Relaxed structures from a DFT study of interstitial Cu at the Ga core of the 90° Shockley partial in GaAs (F-43m)

They can include metastable forms and reference structures, such as a clean host or a free molecule. Learned potentials proposed many of the starting structures, and made any amorphous part.

The defect in the dipole's cell (As288CuGa288, charge +1), relaxed in r2SCAN:
577
Lattice="19.6274 -19.6999 0.0151 21.968 19.6999 -0.0305 0 0 16.0337" pbc="T T T"
As 15.678 -13.529 0.009
As 22.619 -13.538 0.007
Ga 18 -12.709 0.011
Ga 24.907 -12.695 0.006
As 10.981 -10.241 0.023
As 17.971 -10.249 0.007
As 24.881 -10.25 0.004
Ga 20.291 -9.435 0.005
As 20.33 -6.976 0.005
As 27.201 -6.997 0
Ga 22.648 -6.155 0.002
Ga 29.504 -6.206 0.019
Ga 8.588 -6.11 0.011
As 8.482 -3.655 0.023
As 22.772 -3.695 0
As 29.56 -3.748 0.013
Ga 25.091 -2.864 -0.007
As 18.556 -0.423 -0.004
Ga 1.072 0.418 0.011
Ga 7.888 0.406 0.045
As 35.439 2.83 0.004
As 21.153 2.873 -0.005
Ga 23.482 3.711 -0.007
Ga 37.751 3.713 -0.013
Ga 16.659 3.756 -0.004
As 30.602 6.113 0.032
As 16.716 6.188 0.003
As 23.587 6.166 -0.003
Ga 19.01 6.992 -0.003
Ga 25.915 6.98 0.001
Ga 32.938 6.966 0.001
As 12.133 9.408 -0.014
As 19.022 9.437 0.002
As 25.947 9.441 -0.001
Ga 14.428 10.203 0.025
Ga 21.318 10.264 -0.006
Ga 28.271 10.266 0.009
As 21.272 12.718 -0.01
As 28.241 12.73 -0.006
Ga 16.682 13.462 -0.01
Ga 23.573 13.541 -0.014
Ga 18.835 16.799 -0.022
As 3.406 -0.418 0.056
Ga 30.587 3.626 0.086
As 14.4 12.641 0.068
Ga 31.867 -3.018 0.216
Ga 13.927 0.624 0.249
As 32.424 -0.628 0.725
Ga 11.675 0.629 1.249
As 34.716 -0.617 1.742
As 12.31 -3.589 1.781
Ga 12.201 -6.071 1.939
As 28.792 -0.475 1.949
Ga 24.339 0.429 1.932
As 10.986 2.93 1.875
Ga 8.699 7.002 1.941
As 16.974 -16.815 2.011
Ga 19.278 -15.983 2.014
As 19.167 -13.532 2.012
As 26.049 -13.534 1.997
Ga 14.472 -12.743 2.016
Ga 21.472 -12.714 2.008
As 14.47 -10.261 2.008
As 21.44 -10.26 2.006
As 28.304 -10.268 1.988
Ga 30.613 -9.516 2.001
Ga 9.818 -9.377 2.033
Ga 16.806 -9.434 2.014
Ga 23.743 -9.439 2.007
As 30.603 -7.089 2.008
As 16.85 -6.965 2.017
As 23.772 -6.986 2.005
As 9.838 -6.874 2.01
Ga 19.188 -6.153 2.011
Ga 26.076 -6.178 2.001
As 4.954 -3.68 2.012
As 19.321 -3.692 2.014
As 26.169 -3.721 1.998
Ga 35.098 -3.037 2.008
Ga 21.657 -2.858 2.001
Ga 28.471 -2.934 2.013
Ga 7.246 -2.799 2.032
Ga 14.746 -2.813 1.961
As 15.241 -0.396 2.045
As 21.986 -0.409 1.983
Ga 4.572 0.433 2.043
Ga 17.534 0.42 2.027
Ga 39.257 0.432 1.971
As 4.224 2.879 1.999
As 17.732 2.875 2.002
As 24.645 2.876 1.987
Ga 34.152 3.578 2.009
Ga 6.494 3.718 1.966
Ga 20.035 3.703 2.003
Ga 27.015 3.676 1.998
Ga 13.226 3.826 1.954
As 27.092 6.146 2
As 34.1 6.08 1.995
As 13.276 6.24 1.998
As 20.134 6.156 2.002
Ga 15.581 6.986 2.007
Ga 22.441 6.989 2.002
Ga 29.439 6.954 2.042
As 15.58 9.419 2.025
As 22.47 9.445 2.001
As 29.464 9.445 2.015
Ga 17.87 10.24 2.007
Ga 24.783 10.271 2.001
As 17.825 12.686 2.006
As 24.749 12.729 1.996
Ga 20.108 13.523 1.996
Ga 27.064 13.566 1.998
As 19.987 15.976 1.983
Ga 22.262 16.818 1.978
As 21.941 19.274 1.983
Ga 32.886 -6.308 2.115
As 31.707 2.776 2.138
As 32.848 -3.876 2.239
As 6.939 -0.348 2.151
Ga 31.034 0.399 2.455
As 11.88 -0.322 3.605
Ga 11.535 -2.77 3.898
As 38.062 -0.43 3.913
Ga 27.65 0.408 3.903
Ga 35.681 0.417 3.879
Ga 9.866 3.794 3.889
As 9.845 6.221 3.937
As 20.428 -16.823 4.018
Ga 22.716 -15.989 4.02
As 15.674 -13.541 4.015
As 22.613 -13.542 4.014
Ga 17.998 -12.718 4.014
Ga 24.908 -12.73 4.006
As 10.984 -10.253 4.026
As 17.973 -10.259 4.013
As 24.866 -10.284 4.007
Ga 27.16 -9.485 3.997
Ga 13.311 -9.393 4.005
Ga 20.292 -9.442 4.011
As 27.158 -7.051 4.005
As 20.333 -6.984 4.01
As 13.34 -6.902 3.983
Ga 29.466 -6.339 4.011
Ga 22.646 -6.157 4.007
Ga 15.698 -6.112 4.02
Ga 8.702 -5.983 4.029
As 29.459 -3.923 4.001
As 36.225 -3.771 4.032
As 22.769 -3.701 4.003
As 15.803 -3.644 4.029
As 8.564 -3.414 4.039
Ga 3.745 -2.874 4.019
Ga 25.081 -2.876 3.998
Ga 18.186 -2.846 4.017
As 3.419 -0.419 4.021
As 25.354 -0.422 3.973
Ga 1.104 0.421 3.997
Ga 20.892 0.425 4.022
As 28.153 2.832 4.025
As 7.605 2.942 3.995
As 14.311 2.902 3.953
As 21.167 2.876 4.003
As 35.41 2.86 3.996
Ga 16.612 3.701 4.003
Ga 23.498 3.709 3.996
Ga 37.748 3.701 3.978
As 16.69 6.149 4.012
As 23.604 6.171 4.001
Ga 12.137 7.008 4
Ga 18.991 6.967 4.006
Ga 25.934 6.998 4.002
Ga 32.94 6.95 4.008
As 12.126 9.434 4.009
As 19.011 9.416 4.007
As 25.976 9.471 4.001
Ga 14.436 10.188 4.037
Ga 21.307 10.252 4.005
Ga 28.307 10.323 4.011
As 21.263 12.706 4
As 28.315 12.821 4
Ga 16.681 13.478 4.019
Ga 23.562 13.532 3.997
As 23.425 15.986 3.987
Ga 18.837 16.818 3.98
Cu 9.642 -1.266 4.056
As 18.543 -0.404 4.075
Ga 14.197 0.447 4.066
Ga 30.571 3.617 4.133
As 30.597 6.105 4.073
As 14.417 12.617 4.079
Ga 31.666 -3.046 4.243
Ga 7.983 0.532 4.258
As 31.153 -0.641 4.771
Ga 10.438 0.597 5.434
As 28.852 -0.624 5.762
As 34.77 -0.48 5.928
Ga 39.233 0.421 5.928
As 10.928 2.942 5.892
As 16.951 -16.823 6.016
Ga 19.263 -15.995 6.021
As 19.157 -13.54 6.022
As 26.046 -13.525 6.017
Ga 14.509 -12.701 6.019
Ga 21.465 -12.722 6.02
As 21.431 -10.268 6.018
As 28.308 -10.271 5.999
As 14.488 -10.234 6.007
Ga 23.734 -9.45 6.009
Ga 30.608 -9.491 6.029
Ga 9.818 -9.383 6.027
Ga 16.82 -9.425 6.015
As 30.601 -7.061 6.038
As 16.864 -6.965 6.011
As 23.758 -7 6.012
As 9.838 -6.881 6.037
Ga 19.198 -6.153 6.013
Ga 26.061 -6.208 6.01
Ga 12.199 -6.076 6.013
As 26.129 -3.761 6.011
As 4.927 -3.702 6.032
As 19.331 -3.697 6.01
Ga 28.426 -3.029 5.985
Ga 21.666 -2.864 6.009
Ga 35.07 -2.945 6.018
Ga 7.205 -2.808 6.043
As 22 -0.417 6.018
Ga 24.317 0.441 5.998
As 4.224 2.885 6.011
As 17.711 2.87 6.014
As 24.628 2.886 6.009
Ga 6.5 3.732 6.015
Ga 13.248 3.704 5.977
Ga 20.029 3.692 6.006
Ga 26.982 3.704 6.002
Ga 34.231 3.695 6.038
As 20.129 6.149 6.009
As 13.253 6.152 5.991
As 27.081 6.166 6.014
As 34.153 6.158 6.011
Ga 8.706 6.99 5.96
Ga 15.555 6.952 6.018
Ga 22.44 6.978 6.005
Ga 29.423 6.982 6.048
As 15.57 9.394 6.039
As 22.468 9.435 6.006
As 29.458 9.462 6.022
Ga 17.865 10.216 6.012
Ga 24.781 10.258 6.005
As 17.831 12.662 6.011
As 24.742 12.716 5.999
Ga 20.107 13.527 6.003
Ga 27.054 13.549 6.002
As 19.987 15.985 5.99
Ga 22.265 16.826 5.992
As 21.956 19.286 5.967
Ga 32.895 -6.296 6.092
As 12.291 -3.586 6.056
Ga 14.699 -2.785 6.071
As 6.705 -0.389 6.124
Ga 4.429 0.428 6.064
Ga 17.363 0.425 6.079
As 32.861 -3.861 6.173
As 14.967 -0.334 6.222
As 31.906 2.827 6.152
Ga 32.545 0.444 6.461
As 10.19 -0.396 7.694
Ga 10.801 -2.787 7.919
As 25.515 -0.422 7.938
Ga 27.905 0.42 7.897
Ga 35.92 0.393 7.883
Ga 9.865 3.768 7.943
As 20.423 -16.823 8.026
Ga 22.714 -15.992 8.028
As 15.678 -13.529 8.028
As 22.62 -13.538 8.023
Ga 18 -12.709 8.028
Ga 24.906 -12.692 8.011
As 10.981 -10.242 8.037
As 17.971 -10.249 8.025
As 24.88 -10.248 8.012
Ga 13.319 -9.42 8.018
Ga 20.291 -9.435 8.023
Ga 27.182 -9.445 8.003
As 20.33 -6.976 8.023
As 27.202 -6.998 8.015
As 13.367 -6.948 8.001
Ga 22.648 -6.156 8.019
Ga 29.504 -6.206 8.035
Ga 8.587 -6.109 8.04
Ga 15.717 -6.144 8.021
As 36.216 -3.797 8.005
As 8.48 -3.654 8.024
As 15.862 -3.688 8.028
As 22.772 -3.695 8.018
As 29.56 -3.748 8.028
Ga 3.765 -2.862 8.049
Ga 18.218 -2.868 8.024
Ga 25.09 -2.864 8.01
As 18.556 -0.424 8.025
As 38.214 -0.436 7.966
Ga 1.08 0.418 8.041
Ga 20.874 0.424 8.004
As 35.44 2.83 8.02
As 7.624 2.883 8.008
As 21.153 2.873 8.014
As 28.189 2.86 7.983
As 14.368 2.997 8.014
Ga 23.482 3.711 8.011
Ga 37.751 3.713 8.005
Ga 16.652 3.752 8.018
As 30.602 6.113 8.047
As 9.843 6.199 7.96
As 16.713 6.185 8.023
As 23.587 6.166 8.015
Ga 12.14 6.977 7.995
Ga 19.008 6.991 8.015
Ga 25.915 6.98 8.019
Ga 32.938 6.966 8.015
As 12.132 9.406 8.003
As 19.021 9.436 8.019
As 25.947 9.441 8.015
Ga 14.428 10.201 8.043
Ga 21.318 10.264 8.011
Ga 28.271 10.266 8.028
As 21.272 12.718 8.007
As 28.241 12.731 8.012
Ga 16.681 13.461 8.008
Ga 23.573 13.543 8.006
As 23.439 15.997 8.003
Ga 18.835 16.799 7.998
As 3.418 -0.412 8.101
Ga 7.887 0.413 8.085
Ga 30.587 3.625 8.102
As 14.399 12.639 8.085
Ga 31.867 -3.019 8.232
Ga 13.897 0.619 8.303
As 32.423 -0.628 8.74
Ga 11.658 0.611 9.353
As 34.714 -0.617 9.758
As 12.242 -3.57 9.866
Ga 24.339 0.427 9.949
As 10.976 2.93 9.918
As 16.975 -16.814 10.028
Ga 19.28 -15.983 10.032
As 19.168 -13.532 10.029
As 26.044 -13.507 10.005
Ga 14.471 -12.743 10.034
Ga 21.474 -12.714 10.026
As 14.469 -10.261 10.029
As 21.441 -10.261 10.023
As 28.306 -10.264 10.003
Ga 30.614 -9.513 10.017
Ga 9.815 -9.384 10.047
Ga 16.805 -9.434 10.032
Ga 23.744 -9.44 10.02
As 30.603 -7.086 10.024
As 16.849 -6.966 10.039
As 23.774 -6.988 10.02
As 9.826 -6.891 10.034
Ga 19.186 -6.154 10.03
Ga 26.077 -6.179 10.016
Ga 12.178 -6.053 9.962
As 5.01 -3.666 10.043
As 19.322 -3.694 10.039
As 26.171 -3.721 10.013
Ga 35.096 -3.036 10.024
Ga 21.658 -2.86 10.021
Ga 28.472 -2.934 10.029
Ga 14.693 -2.808 9.997
As 28.792 -0.475 9.965
As 21.987 -0.411 10.003
Ga 17.515 0.414 10.05
Ga 39.256 0.433 9.989
As 4.23 2.874 10.016
As 17.725 2.869 10.021
As 24.645 2.874 10.004
Ga 34.151 3.579 10.025
Ga 20.029 3.701 10.02
Ga 27.015 3.674 10.014
Ga 6.482 3.756 9.987
Ga 13.218 3.824 9.989
As 27.091 6.143 10.017
As 34.099 6.081 10.011
As 13.274 6.239 10.019
As 20.132 6.155 10.019
Ga 8.702 7.006 9.961
Ga 15.578 6.984 10.028
Ga 22.439 6.989 10.019
As 15.58 9.418 10.042
As 22.471 9.447 10.018
As 29.462 9.437 10.031
Ga 17.869 10.239 10.025
Ga 24.785 10.274 10.018
As 17.825 12.686 10.024
As 24.754 12.734 10.013
Ga 20.108 13.523 10.014
Ga 27.07 13.574 10.02
As 19.985 15.976 10.004
Ga 22.26 16.817 10.004
As 21.939 19.274 10.005
Ga 32.887 -6.306 10.131
Ga 7.333 -2.791 10.082
As 15.224 -0.401 10.082
Ga 4.63 0.426 10.081
Ga 29.437 6.949 10.058
As 7.016 -0.339 10.222
As 31.707 2.776 10.154
As 32.847 -3.875 10.255
Ga 31.034 0.399 10.471
As 11.767 -0.367 11.668
Ga 11.186 -2.754 11.928
As 38.057 -0.429 11.929
Ga 27.651 0.407 11.92
Ga 35.678 0.418 11.895
Ga 9.856 3.803 11.944
As 20.432 -16.822 12.035
Ga 22.723 -15.993 12.038
As 15.675 -13.542 12.032
As 22.616 -13.544 12.031
Ga 17.998 -12.718 12.031
Ga 24.906 -12.723 12.025
As 10.981 -10.256 12.043
As 17.974 -10.26 12.03
As 24.866 -10.279 12.024
Ga 27.161 -9.483 12.013
Ga 13.305 -9.386 12.022
Ga 20.294 -9.443 12.028
As 20.335 -6.986 12.027
As 27.159 -7.049 12.021
As 13.326 -6.896 12.001
Ga 29.467 -6.337 12.028
Ga 22.649 -6.161 12.024
Ga 15.685 -6.11 12.037
Ga 8.668 -5.998 12.044
As 29.459 -3.921 12.017
As 36.222 -3.771 12.049
As 22.773 -3.704 12.019
As 15.784 -3.644 12.046
As 8.692 -3.49 12.048
Ga 3.77 -2.875 12.035
Ga 25.084 -2.878 12.015
Ga 18.171 -2.848 12.034
As 3.429 -0.421 12.032
As 25.355 -0.424 11.99
Ga 1.111 0.424 12.01
Ga 20.888 0.422 12.038
As 28.153 2.831 12.041
As 14.293 2.87 11.972
As 21.164 2.873 12.019
As 35.409 2.862 12.013
As 7.573 2.996 12.008
Ga 16.589 3.685 12.018
Ga 23.495 3.705 12.012
Ga 37.748 3.701 11.994
As 16.685 6.138 12.028
As 9.847 6.231 11.957
As 23.6 6.167 12.017
Ga 32.94 6.95 12.025
Ga 12.137 7.016 12.02
Ga 18.985 6.962 12.022
Ga 25.929 6.991 12.018
As 12.128 9.441 12.026
As 19.01 9.413 12.024
As 25.969 9.461 12.018
Ga 21.307 10.251 12.022
Ga 28.298 10.306 12.027
As 21.265 12.706 12.017
As 28.301 12.791 12.016
Ga 16.682 13.479 12.036
Ga 23.564 13.534 12.013
As 23.442 15.988 12.003
Ga 18.832 16.818 11.997
As 18.539 -0.407 12.09
Ga 14.067 0.399 12.067
Ga 30.57 3.616 12.15
As 30.597 6.103 12.09
Ga 14.437 10.192 12.054
As 14.417 12.62 12.095
Ga 31.666 -3.045 12.26
Ga 8.062 0.608 12.303
As 31.154 -0.639 12.788
Ga 10.301 0.6 13.341
As 28.853 -0.624 13.779
As 34.769 -0.479 13.945
Ga 39.231 0.421 13.94
As 10.945 2.919 13.919
As 16.952 -16.823 14.032
Ga 19.264 -15.994 14.036
As 19.158 -13.54 14.038
As 26.043 -13.506 14.042
Ga 14.508 -12.701 14.035
Ga 21.466 -12.723 14.036
As 21.432 -10.269 14.035
As 28.308 -10.263 14.018
As 14.487 -10.234 14.02
Ga 23.736 -9.452 14.03
Ga 30.608 -9.486 14.046
Ga 9.816 -9.389 14.047
Ga 16.82 -9.425 14.031
As 16.862 -6.965 14.023
As 23.76 -7.002 14.032
As 9.826 -6.897 14.045
Ga 19.197 -6.154 14.028
Ga 26.063 -6.208 14.028
Ga 12.174 -6.053 14.024
As 26.131 -3.761 14.028
As 4.985 -3.697 14.031
As 19.334 -3.699 14.019
As 12.227 -3.564 14.023
Ga 28.427 -3.029 14.003
Ga 21.668 -2.865 14.023
Ga 35.069 -2.944 14.035
Ga 7.291 -2.81 14.029
As 22.001 -0.418 14.032
Ga 24.317 0.439 14.014
As 4.228 2.879 14.03
As 17.708 2.866 14.026
As 24.627 2.884 14.025
Ga 13.235 3.715 13.981
Ga 20.025 3.69 14.02
Ga 26.981 3.702 14.018
Ga 6.492 3.756 14.033
As 20.128 6.148 14.025
As 13.259 6.161 14.006
As 27.08 6.163 14.03
As 34.152 6.159 14.029
Ga 8.707 7 13.977
Ga 15.557 6.958 14.033
Ga 22.438 6.978 14.021
As 22.468 9.435 14.023
As 29.456 9.455 14.039
Ga 17.867 10.219 14.028
Ga 24.782 10.259 14.021
As 17.833 12.664 14.027
As 24.745 12.718 14.016
Ga 20.108 13.528 14.018
Ga 27.058 13.549 14.013
As 19.986 15.985 14.003
Ga 22.264 16.825 14
As 21.951 19.285 13.973
As 30.601 -7.057 14.055
Ga 32.895 -6.294 14.109
Ga 14.648 -2.783 14.071
As 6.736 -0.401 14.102
Ga 4.454 0.418 14.067
Ga 17.348 0.422 14.085
Ga 34.23 3.695 14.055
Ga 29.421 6.978 14.066
As 15.573 9.398 14.055
As 32.86 -3.86 14.19
As 14.956 -0.335 14.208
As 31.906 2.828 14.17
Ga 32.545 0.444 14.479
As 10.184 -0.383 15.658
Ga 10.793 -2.765 15.916
Ga 27.905 0.42 15.914
Ga 35.921 0.393 15.9
Ga 9.873 3.775 15.93
As 20.422 -16.823 16.042
Ga 22.712 -15.992 16.04
Ga 13.319 -9.42 16.029
Ga 27.182 -9.444 16.022
As 13.367 -6.947 15.998
Ga 15.717 -6.143 16.031
As 36.217 -3.796 16.021
As 15.866 -3.687 16.01
Ga 3.767 -2.867 16.031
Ga 18.221 -2.867 16.026
As 25.515 -0.422 15.955
As 38.215 -0.436 15.981
Ga 20.874 0.425 16.016
As 7.632 2.879 16.011
As 28.189 2.86 16
As 14.376 3.006 16.015
As 9.842 6.204 15.975
Ga 12.14 6.979 16.006
As 23.44 15.995 16.005
